Relaxed structures from a DFT study of Tc on Ga's site in GaN (P63mc)

They can include metastable forms and reference structures, such as a clean host or a free molecule. Learned potentials proposed many of the starting structures, and made any amorphous part.

A periodic cell (Ga149N150Tc, charge +2, net moment 2 μB), relaxed in HSE06:
300
Lattice="15.9242 0 0 -7.9621 13.7908 0 0 0 15.534" pbc="T T T"
Ga 3.247 1.868 0.021
Ga 12.676 1.868 0.021
Ga -1.65 4.637 0.021
Ga 1.649 4.637 0.021
Ga 4.795 4.608 0
Ga 11.128 4.608 0
Ga -0.001 7.365 0.003
Ga 7.962 10.091 0
Ga -6.364 12.802 0.021
Ga 6.363 12.802 0.021
Ga -3.176 12.866 0.003
Ga 3.175 12.866 0.003
N -0.001 1.839 1.872
N 6.369 1.839 1.949
N 9.554 1.839 1.949
N 7.962 4.597 1.949
N -3.186 7.354 1.949
N 3.185 7.354 1.949
N 6.369 7.355 1.949
N 9.554 7.355 1.949
N -4.779 10.113 1.949
N -1.593 10.113 1.95
N 1.592 10.113 1.95
N 4.777 10.113 1.949
N -0.001 12.872 1.95
N 3.187 1.841 1.953
N 12.736 1.841 1.953
N -1.597 4.598 1.953
N 1.595 4.598 1.953
N 4.776 4.596 1.95
N 11.147 4.596 1.95
N -0.001 7.354 1.952
N 7.962 10.114 1.95
N -6.371 12.868 1.953
N -3.186 12.872 1.952
N 3.185 12.872 1.952
N 6.37 12.868 1.953
Ga 1.639 0.892 2.605
Ga 4.794 0.913 2.598
Ga 7.962 0.917 2.59
Ga 11.129 0.913 2.598
Ga 14.284 0.892 2.605
Ga -0.001 3.732 2.605
Ga 3.197 3.684 2.605
Ga 6.373 3.679 2.591
Ga 9.55 3.679 2.591
Ga 12.727 3.684 2.605
Ga 4.78 6.438 2.591
Ga 7.962 6.436 2.589
Ga 11.143 6.438 2.591
Ga -1.596 6.453 2.598
Ga 1.595 6.453 2.598
Ga -3.184 9.195 2.59
Ga -0.001 9.199 2.59
Ga 3.183 9.195 2.59
Ga 6.368 9.19 2.591
Ga 9.555 9.19 2.591
Ga -4.764 11.94 2.598
Ga -1.589 11.949 2.59
Ga 1.588 11.949 2.59
Ga 4.763 11.94 2.598
Ga 7.962 11.938 2.605
N 1.586 0.923 4.532
N 4.775 0.919 4.543
N 7.962 0.919 4.539
N 11.148 0.919 4.543
N 14.337 0.923 4.532
N -0.001 3.671 4.532
N 3.184 3.677 4.545
N 6.369 3.677 4.54
N 9.554 3.677 4.54
N 12.739 3.677 4.545
N -1.592 6.434 4.543
N 1.591 6.434 4.543
N 4.776 6.435 4.54
N 7.962 6.436 4.539
N 11.147 6.435 4.54
N -3.185 9.194 4.539
N -0.001 9.193 4.54
N 3.184 9.194 4.54
N 6.369 9.194 4.54
N 9.554 9.194 4.54
N -4.779 11.953 4.543
N -1.593 11.952 4.54
N 1.592 11.952 4.54
N 4.778 11.953 4.543
N 7.962 11.952 4.545
Ga -0.001 1.839 5.188
Ga 3.19 1.841 5.184
Ga 6.372 1.84 5.18
Ga 9.551 1.84 5.18
Ga 12.733 1.841 5.184
Ga -1.598 4.601 5.184
Ga 1.597 4.601 5.184
Ga 4.782 4.6 5.181
Ga 7.962 4.598 5.178
Ga 11.141 4.6 5.181
Ga -3.188 7.357 5.18
Ga -0.001 7.359 5.181
Ga 3.187 7.357 5.18
Ga 6.37 7.354 5.178
Ga 9.553 7.354 5.178
Ga -4.778 10.11 5.18
Ga -1.593 10.113 5.178
Ga 1.592 10.113 5.178
Ga 4.777 10.11 5.18
Ga 7.962 10.106 5.181
Ga -6.369 12.865 5.184
Ga -3.182 12.869 5.181
Ga -0.001 12.871 5.178
Ga 3.181 12.869 5.181
Ga 6.368 12.865 5.184
N -0.001 1.839 7.135
N 3.182 1.838 7.132
N 6.369 1.839 7.13
N 9.554 1.839 7.13
N 12.741 1.838 7.133
N -1.591 4.596 7.133
N 1.59 4.596 7.133
N 4.776 4.597 7.131
N 7.962 4.597 7.129
N 11.147 4.597 7.131
N -3.185 7.355 7.13
N -0.001 7.355 7.131
N 3.184 7.355 7.13
N 6.369 7.355 7.129
N 9.554 7.355 7.129
N -4.778 10.113 7.13
N -1.593 10.113 7.129
N 1.592 10.113 7.129
N 4.777 10.113 7.13
N 7.962 10.113 7.131
N -6.37 12.873 7.133
N -3.186 12.871 7.131
N -0.001 12.871 7.129
N 3.184 12.871 7.131
N 6.369 12.873 7.133
Ga 1.595 0.918 7.768
Ga 4.781 0.918 7.765
Ga 7.962 0.918 7.765
Ga 11.142 0.918 7.765
Ga 14.328 0.918 7.768
Ga -0.001 3.681 7.768
Ga 3.187 3.679 7.764
Ga 6.371 3.678 7.765
Ga 9.552 3.678 7.765
Ga 12.736 3.679 7.765
Ga -1.594 6.44 7.765
Ga 1.592 6.44 7.765
Ga 4.778 6.437 7.765
Ga 7.962 6.436 7.764
Ga 11.145 6.437 7.765
Ga -3.184 9.194 7.765
Ga -0.001 9.196 7.764
Ga 3.183 9.194 7.765
Ga 6.368 9.192 7.765
Ga 9.555 9.192 7.765
Ga -4.775 11.949 7.765
Ga 4.773 11.949 7.765
Ga 7.962 11.948 7.764
Ga -1.591 11.951 7.764
Ga 1.59 11.951 7.764
N 1.593 0.919 9.729
N 4.778 0.919 9.72
N 7.962 0.919 9.718
N 11.145 0.919 9.72
N 14.33 0.919 9.729
N -0.001 3.679 9.729
N 3.185 3.678 9.721
N 6.369 3.677 9.719
N 9.554 3.677 9.719
N 12.738 3.678 9.721
N -1.593 6.437 9.72
N 1.592 6.437 9.72
N 4.777 6.436 9.719
N 7.962 6.436 9.717
N 11.146 6.436 9.719
N -3.185 9.194 9.718
N -0.001 9.194 9.718
N 3.184 9.194 9.718
N 6.369 9.193 9.719
N 9.554 9.193 9.719
N -4.777 11.951 9.72
N -1.593 11.952 9.718
N 1.592 11.952 9.718
N 4.776 11.951 9.72
N 7.962 11.951 9.721
Ga -0.001 1.839 10.333
Ga 3.194 1.841 10.343
Ga 6.373 1.84 10.35
Ga 9.55 1.84 10.35
Ga 12.729 1.841 10.343
Ga -1.6 4.604 10.343
Ga 1.599 4.604 10.343
Ga 4.782 4.6 10.35
Ga 11.141 4.6 10.35
Ga -3.188 7.357 10.35
Ga -0.001 7.359 10.349
Ga 3.187 7.357 10.35
Ga -4.777 10.109 10.35
Ga 4.776 10.109 10.35
Ga 7.962 10.106 10.35
Ga -6.368 12.862 10.343
Ga -3.182 12.869 10.349
Ga 3.181 12.869 10.349
Ga 6.367 12.862 10.343
Ga 7.962 4.598 10.351
Ga 6.37 7.354 10.351
Ga 9.553 7.354 10.351
Ga -1.592 10.113 10.351
Ga 1.591 10.113 10.351
Ga -0.001 12.871 10.351
N -0.001 1.839 12.324
N 3.188 1.841 12.313
N 6.369 1.839 12.307
N 9.554 1.839 12.307
N 12.735 1.841 12.313
N -1.597 4.599 12.313
N 1.595 4.599 12.313
N 4.777 4.597 12.307
N 7.962 4.597 12.306
N 11.146 4.597 12.307
N -3.186 7.355 12.307
N -0.001 7.355 12.307
N 3.185 7.355 12.307
N 6.37 7.355 12.306
N 9.554 7.355 12.306
N -4.778 10.112 12.307
N -1.593 10.113 12.306
N 1.592 10.113 12.306
N 4.777 10.112 12.307
N 7.962 10.112 12.307
N -6.37 12.867 12.313
N -3.185 12.871 12.307
N -0.001 12.871 12.306
N 3.184 12.871 12.307
N 6.369 12.867 12.313
Ga 1.608 0.91 12.871
Ga 4.788 0.914 12.934
Ga 7.962 0.917 12.937
Ga 11.135 0.914 12.934
Ga 14.315 0.91 12.871
Ga -0.001 3.696 12.871
Ga 3.195 3.683 12.936
Ga 6.373 3.678 12.938
Ga 9.55 3.678 12.938
Ga 12.728 3.683 12.936
Ga -1.595 6.448 12.934
Ga 1.593 6.448 12.934
Ga 4.779 6.438 12.938
Ga 7.962 6.436 12.94
Ga 11.144 6.438 12.938
Ga -3.184 9.195 12.937
Ga -0.001 9.198 12.939
Ga 3.182 9.195 12.937
Ga 6.368 9.19 12.938
Ga 9.555 9.19 12.938
Ga -4.768 11.944 12.934
Ga -1.589 11.95 12.939
Ga 1.588 11.95 12.939
Ga 4.767 11.944 12.934
Ga 7.962 11.94 12.936
N 1.567 0.933 14.911
N 4.774 0.916 14.893
N 7.962 0.916 14.892
N 11.15 0.916 14.893
N 14.356 0.934 14.911
N -0.001 3.649 14.911
N 3.186 3.678 14.896
N 6.369 3.675 14.894
N 9.554 3.675 14.894
N 12.737 3.678 14.896
N -1.588 6.435 14.893
N 1.587 6.435 14.893
N 4.775 6.437 14.894
N 7.962 6.436 14.894
N 11.148 6.437 14.894
N -3.183 9.195 14.892
N -0.001 9.193 14.894
N 3.182 9.195 14.892
N 6.367 9.195 14.894
N 9.556 9.195 14.894
N -4.776 11.956 14.893
N -1.594 11.952 14.894
N 1.592 11.952 14.894
N 4.775 11.956 14.893
N 7.962 11.95 14.896
Tc -0.001 1.839 15.485
Ga 6.38 1.84 15.532
Ga 9.543 1.84 15.532
Ga 7.962 4.599 15.531
Ga -3.192 7.363 15.532
Ga 3.191 7.363 15.532
Ga 6.371 7.354 15.531
Ga 9.552 7.354 15.531
Ga -4.774 10.103 15.532
Ga -1.591 10.114 15.532
Ga 1.59 10.114 15.532
Ga 4.773 10.103 15.532
Ga -0.001 12.869 15.532

A periodic cell (Ga149N150Tc, charge +1, net moment 1 μB), relaxed in HSE06:
300
Lattice="15.9242 0 0 -7.9621 13.7908 0 0 0 15.534" pbc="T T T"
Ga -0.001 1.838 0
Ga 3.182 1.84 0.001
Ga 6.368 1.841 0.001
Ga 9.554 1.841 0.001
Ga 12.74 1.84 0.001
Ga -1.594 4.592 0.004
Ga 1.592 4.592 0.004
Ga 4.777 4.595 0.001
Ga 7.961 4.597 0
Ga 11.145 4.595 0.001
Ga -3.191 7.351 0.01
Ga 3.189 7.351 0.01
Ga 6.371 7.354 0.001
Ga 9.551 7.354 0.001
Ga -4.788 10.117 0.009
Ga -1.605 10.125 0
Ga 1.603 10.125 0
Ga 4.785 10.117 0.009
Ga 7.961 10.114 0.002
Ga -6.374 12.874 0.001
Ga -3.195 12.878 0.006
Ga -0.001 12.879 0.008
Ga 3.193 12.878 0.006
Ga 6.371 12.874 0.001
N -0.001 7.36 1.945
N -1.59 10.111 1.945
N 1.588 10.111 1.945
N -0.001 1.839 1.951
N 3.184 1.839 1.952
N 6.369 1.838 1.952
N 9.553 1.838 1.952
N 12.738 1.839 1.952
N -1.593 4.598 1.954
N 1.591 4.598 1.954
N 4.776 4.597 1.952
N 7.961 4.597 1.951
N 11.146 4.597 1.952
N -3.186 7.355 1.957
N 3.184 7.355 1.957
N 6.369 7.355 1.952
N 9.553 7.355 1.952
N -4.778 10.114 1.956
N 4.776 10.114 1.956
N 7.961 10.114 1.953
N -6.371 12.872 1.952
N -3.186 12.871 1.955
N -0.001 12.871 1.955
N 3.184 12.871 1.954
N 6.369 12.872 1.952
Ga 1.591 0.92 2.589
Ga 4.776 0.921 2.59
Ga 7.961 0.922 2.59
Ga 11.146 0.921 2.59
Ga 14.331 0.92 2.589
Ga -0.001 3.676 2.59
Ga 3.185 3.678 2.589
Ga 6.369 3.678 2.588
Ga 9.553 3.678 2.588
Ga 12.737 3.677 2.589
Ga -1.593 6.435 2.59
Ga 1.591 6.435 2.59
Ga 4.779 6.434 2.59
Ga 7.961 6.435 2.589
Ga 11.143 6.434 2.59
Ga -3.187 9.193 2.59
Ga -0.001 9.193 2.593
Ga 3.185 9.193 2.59
Ga 6.37 9.193 2.591
Ga 9.552 9.193 2.591
Ga -4.781 11.954 2.591
Ga -1.594 11.953 2.591
Ga 1.592 11.953 2.591
Ga 4.779 11.954 2.591
Ga 7.961 11.953 2.589
N 1.591 0.92 4.541
N 4.776 0.92 4.541
N 7.961 0.919 4.541
N 11.146 0.92 4.541
N 14.331 0.92 4.541
N -0.001 3.678 4.541
N 3.184 3.678 4.541
N 6.369 3.677 4.541
N 9.553 3.677 4.541
N 12.738 3.678 4.541
N -1.592 6.437 4.543
N 1.59 6.437 4.543
N 4.777 6.435 4.542
N 7.961 6.435 4.541
N 11.145 6.435 4.542
N -3.184 9.195 4.543
N -0.001 9.195 4.545
N 3.182 9.195 4.543
N 6.369 9.193 4.542
N 9.553 9.193 4.542
N -4.779 11.953 4.542
N -1.594 11.95 4.543
N 1.591 11.95 4.543
N 4.777 11.953 4.542
N 7.961 11.952 4.541
Ga -0.001 1.838 5.176
Ga 3.183 1.839 5.176
Ga 6.368 1.84 5.176
Ga 9.554 1.84 5.176
Ga 12.739 1.839 5.176
Ga -1.594 4.595 5.175
Ga 1.591 4.595 5.175
Ga 4.777 4.596 5.176
Ga 7.961 4.597 5.176
Ga 11.145 4.596 5.176
Ga -3.188 7.354 5.174
Ga -0.001 7.355 5.18
Ga 3.185 7.354 5.174
Ga 6.37 7.354 5.177
Ga 9.552 7.354 5.177
Ga -4.78 10.114 5.175
Ga -1.594 10.113 5.18
Ga 1.592 10.113 5.18
Ga 4.778 10.114 5.175
Ga 7.961 10.114 5.176
Ga -6.372 12.873 5.176
Ga -3.188 12.873 5.175
Ga -0.001 12.873 5.175
Ga 3.186 12.873 5.175
Ga 6.37 12.873 5.176
N -0.001 1.839 7.129
N 3.183 1.839 7.129
N 6.369 1.839 7.13
N 9.554 1.839 7.13
N 12.739 1.839 7.129
N -1.594 4.596 7.128
N 1.591 4.596 7.128
N 4.777 4.597 7.13
N 7.961 4.597 7.129
N 11.146 4.597 7.13
N -3.188 7.355 7.129
N -0.001 7.357 7.14
N 3.186 7.354 7.129
N 6.369 7.355 7.13
N 9.553 7.355 7.13
N -4.78 10.114 7.129
N -1.593 10.113 7.141
N 1.591 10.113 7.141
N 4.778 10.114 7.129
N 7.961 10.114 7.13
N -6.371 12.872 7.13
N -3.187 12.872 7.13
N -0.001 12.872 7.13
N 3.185 12.872 7.13
N 6.369 12.872 7.13
Ga 1.591 0.92 7.764
Ga 4.775 0.922 7.762
Ga 7.961 0.923 7.763
Ga 11.147 0.922 7.762
Ga 14.331 0.92 7.763
Ga -0.001 3.676 7.762
Ga 3.185 3.677 7.762
Ga 6.369 3.678 7.764
Ga 9.553 3.678 7.764
Ga 12.737 3.677 7.762
Ga -1.599 6.431 7.758
Ga 1.597 6.431 7.758
Ga 4.779 6.434 7.763
Ga 7.961 6.434 7.764
Ga 11.143 6.434 7.763
Ga -3.194 9.191 7.757
Ga -0.001 9.194 7.765
Ga 3.192 9.19 7.757
Ga 6.371 9.193 7.763
Ga 9.551 9.193 7.763
Ga -4.781 11.953 7.763
Ga -1.595 11.959 7.757
Ga 1.593 11.959 7.757
Ga 4.779 11.953 7.763
Ga 7.961 11.952 7.764
N 1.591 0.92 9.718
N 4.775 0.921 9.717
N 7.961 0.919 9.719
N 11.147 0.921 9.717
N 14.331 0.92 9.718
N -0.001 3.678 9.718
N 3.185 3.677 9.717
N 6.369 3.677 9.718
N 9.553 3.677 9.718
N 12.737 3.677 9.717
N -1.6 6.432 9.715
N 1.598 6.432 9.715
N 4.778 6.435 9.719
N 7.961 6.434 9.718
N 11.145 6.435 9.719
N -3.195 9.19 9.718
N 3.193 9.19 9.718
N 6.371 9.192 9.718
N 9.551 9.192 9.718
N -4.78 11.952 9.719
N -1.596 11.959 9.719
N 1.594 11.959 9.719
N 4.777 11.952 9.719
N 7.961 11.952 9.718
N -0.001 9.197 9.756
Ga -1.596 4.591 10.349
Ga 1.594 4.591 10.349
Ga -0.001 7.328 10.322
Ga -1.62 10.126 10.307
Ga 1.618 10.126 10.307
Ga -3.195 12.879 10.349
Ga -0.001 12.877 10.35
Ga 3.193 12.879 10.349
Ga -0.001 1.838 10.352
Ga 3.182 1.84 10.351
Ga 6.368 1.841 10.352
Ga 9.554 1.841 10.352
Ga 12.74 1.84 10.351
Ga 4.778 4.595 10.352
Ga 7.961 4.596 10.353
Ga 11.144 4.595 10.352
Ga -3.192 7.35 10.353
Ga 3.19 7.35 10.353
Ga 6.371 7.354 10.353
Ga 9.551 7.354 10.353
Ga -4.789 10.115 10.351
Ga 4.787 10.115 10.351
Ga 7.961 10.114 10.351
Ga -6.374 12.873 10.352
Ga 6.371 12.873 10.352
N -0.001 1.841 12.306
N 3.181 1.84 12.305
N 6.368 1.836 12.307
N 9.555 1.836 12.307
N 12.741 1.84 12.305
N -1.592 4.598 12.305
N 1.59 4.598 12.305
N 4.776 4.594 12.306
N 7.961 4.595 12.307
N 11.146 4.594 12.306
N -3.187 7.351 12.31
N -0.001 7.351 12.295
N 3.185 7.351 12.31
N 6.369 7.355 12.308
N 9.553 7.355 12.308
N -4.789 10.116 12.307
N -1.639 10.119 12.31
N 1.637 10.118 12.309
N 4.787 10.116 12.307
N 7.961 10.116 12.306
N -6.372 12.873 12.307
N -3.194 12.875 12.305
N -0.001 12.866 12.308
N 3.192 12.875 12.305
N 6.37 12.873 12.307
Tc -0.002 9.256 12.829
Ga 1.589 0.921 12.944
Ga 4.771 0.929 12.945
Ga 7.961 0.93 12.945
Ga 11.151 0.929 12.945
Ga 14.333 0.921 12.944
Ga -0.001 3.674 12.945
Ga 3.186 3.675 12.944
Ga 6.37 3.677 12.944
Ga 9.552 3.677 12.944
Ga 12.736 3.675 12.944
Ga 4.786 6.427 12.946
Ga 7.961 6.433 12.944
Ga 11.136 6.427 12.946
Ga 6.38 9.191 12.946
Ga 9.542 9.191 12.946
Ga -4.788 11.955 12.948
Ga 4.785 11.955 12.948
Ga 7.961 11.954 12.944
Ga -1.614 6.416 12.96
Ga 1.612 6.416 12.96
Ga -3.245 9.171 12.968
Ga 3.242 9.171 12.968
Ga -1.609 12.003 12.96
Ga 1.607 12.003 12.96
N -0.001 9.195 14.846
N 1.591 0.92 14.896
N 4.775 0.921 14.896
N 7.961 0.919 14.896
N 11.147 0.921 14.896
N 14.331 0.92 14.896
N -0.001 3.679 14.897
N 3.183 3.679 14.896
N 6.369 3.677 14.896
N 9.553 3.677 14.896
N 12.739 3.679 14.896
N -1.596 6.436 14.9
N 1.594 6.436 14.9
N 4.776 6.436 14.897
N 7.961 6.435 14.896
N 11.146 6.436 14.897
N -3.191 9.193 14.906
N 3.188 9.193 14.906
N 6.369 9.193 14.897
N 9.553 9.193 14.897
N -4.779 11.952 14.898
N -1.596 11.958 14.898
N 1.593 11.958 14.898
N 4.777 11.952 14.898
N 7.961 11.952 14.897
Ga -0.001 7.347 15.528

A periodic cell (Ga149N150Tc), relaxed in HSE06:
300
Lattice="15.9242 0 0 -7.9621 13.7908 0 0 0 15.534" pbc="T T T"
Ga 3.215 1.838 0.009
Ga 6.377 1.839 0
Ga 9.547 1.839 0
Ga 12.708 1.838 0.009
Ga -1.608 4.624 0.009
Ga 1.607 4.624 0.009
Ga 4.779 4.598 -0.001
Ga 7.962 4.598 -0.001
Ga 11.144 4.598 -0.001
Ga -3.19 7.361 0
Ga -0.001 7.359 -0.001
Ga 3.189 7.361 0
Ga 6.37 7.354 -0.001
Ga 9.553 7.354 -0.001
Ga -4.775 10.106 0
Ga 4.774 10.106 0
Ga 7.962 10.11 -0.001
Ga -6.354 12.845 0.009
Ga 6.353 12.845 0.009
Ga -3.182 12.869 -0.001
Ga 3.18 12.869 -0.001
N -0.001 1.838 1.96
N 3.19 1.839 1.957
N 6.37 1.839 1.953
N 9.553 1.839 1.953
N 12.733 1.839 1.957
N -1.596 4.601 1.957
N 1.595 4.601 1.957
N 4.777 4.597 1.953
N 7.962 4.597 1.952
N 11.146 4.597 1.953
N -3.186 7.356 1.953
N -0.001 7.356 1.952
N 3.185 7.356 1.953
N 6.369 7.355 1.952
N 9.554 7.355 1.952
N -4.777 10.112 1.953
N -1.593 10.113 1.952
N 1.592 10.113 1.952
N 4.776 10.112 1.953
N 7.962 10.112 1.953
N -6.368 12.866 1.957
N -3.185 12.871 1.952
N -0.001 12.871 1.952
N 3.184 12.871 1.952
N 6.367 12.866 1.957
Ga 1.586 0.922 2.582
Ga 4.779 0.918 2.591
Ga 7.962 0.919 2.589
Ga 11.144 0.918 2.591
Ga 14.337 0.922 2.581
Ga -0.001 3.671 2.581
Ga 3.184 3.677 2.591
Ga 6.369 3.677 2.588
Ga 9.554 3.678 2.588
Ga 12.739 3.677 2.591
Ga -1.593 6.438 2.591
Ga 1.592 6.438 2.591
Ga 4.777 6.436 2.588
Ga 7.962 6.435 2.588
Ga 11.146 6.436 2.588
Ga -3.185 9.194 2.589
Ga -0.001 9.194 2.588
Ga 3.184 9.194 2.589
Ga 6.369 9.193 2.588
Ga 9.554 9.193 2.588
Ga -4.776 11.951 2.591
Ga -1.592 11.951 2.588
Ga 1.591 11.951 2.588
Ga 4.775 11.951 2.591
Ga 7.962 11.952 2.591
N 1.594 0.918 4.543
N 4.778 0.919 4.544
N 7.962 0.919 4.542
N 11.145 0.919 4.544
N 14.329 0.918 4.543
N -0.001 3.679 4.543
N 3.184 3.677 4.544
N 6.369 3.677 4.541
N 9.554 3.677 4.541
N 12.739 3.677 4.544
N -1.593 6.437 4.544
N 1.592 6.437 4.544
N 4.777 6.436 4.541
N 7.962 6.435 4.541
N 11.146 6.436 4.541
N -3.185 9.194 4.542
N -0.001 9.194 4.541
N 3.184 9.194 4.542
N 6.369 9.193 4.541
N 9.554 9.193 4.541
N -4.777 11.951 4.544
N -1.593 11.951 4.541
N 1.591 11.951 4.541
N 4.776 11.951 4.544
N 7.962 11.952 4.544
Ga -0.001 1.839 5.173
Ga 3.183 1.837 5.177
Ga 6.37 1.839 5.177
Ga 9.554 1.839 5.177
Ga 12.74 1.837 5.177
Ga -1.591 4.596 5.177
Ga 1.59 4.596 5.177
Ga 4.777 4.597 5.176
Ga 7.962 4.597 5.177
Ga 11.146 4.597 5.176
Ga -3.186 7.355 5.177
Ga -0.001 7.356 5.177
Ga 3.185 7.355 5.177
Ga 6.369 7.355 5.177
Ga 9.554 7.355 5.177
Ga -4.778 10.112 5.177
Ga -1.593 10.113 5.177
Ga 1.592 10.113 5.177
Ga 4.777 10.112 5.177
Ga 7.962 10.113 5.176
Ga -6.37 12.873 5.177
Ga -3.184 12.871 5.177
Ga -0.001 12.871 5.177
Ga 3.183 12.871 5.177
Ga 6.369 12.873 5.177
N -0.001 1.839 7.131
N 3.184 1.838 7.132
N 6.37 1.839 7.13
N 9.553 1.839 7.13
N 12.739 1.838 7.132
N -1.592 4.597 7.132
N 1.591 4.597 7.132
N 4.778 4.597 7.129
N 7.962 4.597 7.13
N 11.145 4.597 7.129
N -3.186 7.355 7.13
N -0.001 7.356 7.13
N 3.185 7.355 7.13
N 6.369 7.355 7.13
N 9.554 7.355 7.13
N -4.778 10.112 7.13
N -1.593 10.113 7.13
N 1.592 10.113 7.13
N 4.777 10.112 7.13
N 7.962 10.112 7.129
N -6.37 12.872 7.132
N -3.184 12.871 7.13
N -0.001 12.871 7.13
N 3.183 12.871 7.13
N 6.369 12.872 7.132
Ga 1.59 0.92 7.768
Ga 4.778 0.919 7.764
Ga 7.962 0.919 7.765
Ga 11.145 0.919 7.764
Ga 14.333 0.92 7.768
Ga -0.001 3.675 7.768
Ga 3.185 3.678 7.762
Ga 6.369 3.678 7.765
Ga 9.554 3.678 7.765
Ga 12.738 3.678 7.762
Ga -1.593 6.436 7.764
Ga 1.592 6.436 7.764
Ga 4.777 6.435 7.765
Ga 7.962 6.435 7.765
Ga 11.146 6.435 7.765
Ga -3.185 9.194 7.765
Ga -0.001 9.194 7.765
Ga 3.184 9.194 7.765
Ga 6.369 9.193 7.765
Ga 9.554 9.193 7.765
Ga -4.777 11.951 7.764
Ga -1.593 11.952 7.765
Ga 1.591 11.952 7.765
Ga 4.776 11.951 7.764
Ga 7.962 11.95 7.762
N 1.59 0.92 9.726
N 4.779 0.918 9.716
N 7.962 0.919 9.718
N 11.144 0.918 9.716
N 14.333 0.92 9.726
N -0.001 3.675 9.726
N 3.187 3.679 9.714
N 6.37 3.678 9.718
N 9.554 3.678 9.718
N 12.736 3.679 9.714
N -1.593 6.438 9.716
N 1.592 6.438 9.716
N 4.777 6.436 9.718
N 7.962 6.435 9.719
N 11.146 6.436 9.718
N -3.185 9.194 9.718
N -0.001 9.194 9.719
N 3.184 9.194 9.718
N 6.369 9.193 9.718
N 9.554 9.193 9.718
N 7.962 11.949 9.714
N -4.776 11.95 9.716
N -1.593 11.951 9.719
N 1.591 11.951 9.719
N 4.775 11.95 9.716
Ga 3.189 1.841 10.348
Ga 12.734 1.841 10.348
Ga -1.598 4.6 10.348
Ga 1.597 4.6 10.348
Ga -6.37 12.866 10.348
Ga 6.369 12.866 10.348
Ga -0.001 1.839 10.37
Ga 6.37 1.839 10.353
Ga 9.553 1.839 10.353
Ga 4.778 4.597 10.354
Ga 7.962 4.597 10.354
Ga 11.145 4.597 10.354
Ga -3.186 7.356 10.353
Ga -0.001 7.356 10.353
Ga 3.185 7.356 10.353
Ga 6.369 7.355 10.354
Ga 9.554 7.355 10.354
Ga -4.778 10.112 10.353
Ga -1.593 10.113 10.354
Ga 1.592 10.113 10.354
Ga 4.776 10.112 10.353
Ga 7.962 10.112 10.354
Ga -3.185 12.871 10.353
Ga -0.001 12.871 10.354
Ga 3.184 12.871 10.353
N -0.001 1.839 12.35
N 3.195 1.843 12.298
N 6.372 1.84 12.305
N 9.551 1.84 12.305
N 12.728 1.843 12.298
N -1.603 4.604 12.298
N 1.602 4.604 12.298
N 4.778 4.597 12.308
N 7.962 4.597 12.307
N 11.145 4.597 12.308
N -3.188 7.357 12.305
N -0.001 7.355 12.307
N 3.187 7.357 12.305
N 6.37 7.355 12.307
N 9.553 7.355 12.307
N -4.777 10.11 12.305
N -1.593 10.113 12.307
N 1.592 10.113 12.307
N 4.776 10.11 12.305
N 7.962 10.111 12.308
N -6.369 12.859 12.298
N -3.185 12.871 12.307
N -0.001 12.871 12.307
N 3.184 12.871 12.307
N 6.368 12.859 12.298
Ga 1.619 0.904 12.927
Ga 4.783 0.919 12.941
Ga 7.962 0.919 12.942
Ga 11.14 0.919 12.941
Ga 14.304 0.904 12.927
Ga -0.001 3.709 12.927
Ga 3.185 3.678 12.944
Ga 6.37 3.678 12.943
Ga 9.553 3.678 12.943
Ga 12.738 3.678 12.944
Ga -1.596 6.44 12.941
Ga 1.595 6.44 12.941
Ga 4.777 6.436 12.943
Ga 7.962 6.435 12.943
Ga 11.146 6.436 12.943
Ga -3.185 9.194 12.942
Ga -0.001 9.194 12.943
Ga 3.184 9.194 12.942
Ga 6.369 9.193 12.943
Ga 9.554 9.193 12.943
Ga -4.775 11.946 12.941
Ga 4.774 11.946 12.941
Ga -1.592 11.951 12.943
Ga 1.591 11.951 12.943
Ga 7.962 11.951 12.944
N 1.666 0.877 14.873
N 4.794 0.916 14.894
N 7.962 0.918 14.895
N 11.129 0.916 14.894
N 14.258 0.877 14.873
N 3.184 3.677 14.899
N 6.37 3.678 14.897
N 9.553 3.678 14.897
N 12.739 3.677 14.899
N -0.001 3.762 14.873
N 4.778 6.436 14.897
N 7.962 6.435 14.896
N 11.146 6.436 14.897
N -1.599 6.452 14.894
N 1.598 6.452 14.894
N -3.184 9.194 14.895
N -0.001 9.196 14.896
N 3.183 9.194 14.895
N 6.369 9.192 14.897
N 9.554 9.192 14.897
N -4.767 11.938 14.894
N 4.766 11.938 14.894
N -1.591 11.951 14.896
N 1.59 11.951 14.896
N 7.962 11.952 14.899
Tc -0.001 1.839 15.409
Ga -1.592 10.113 15.532
Ga 1.591 10.113 15.532
Ga -0.001 12.871 15.532
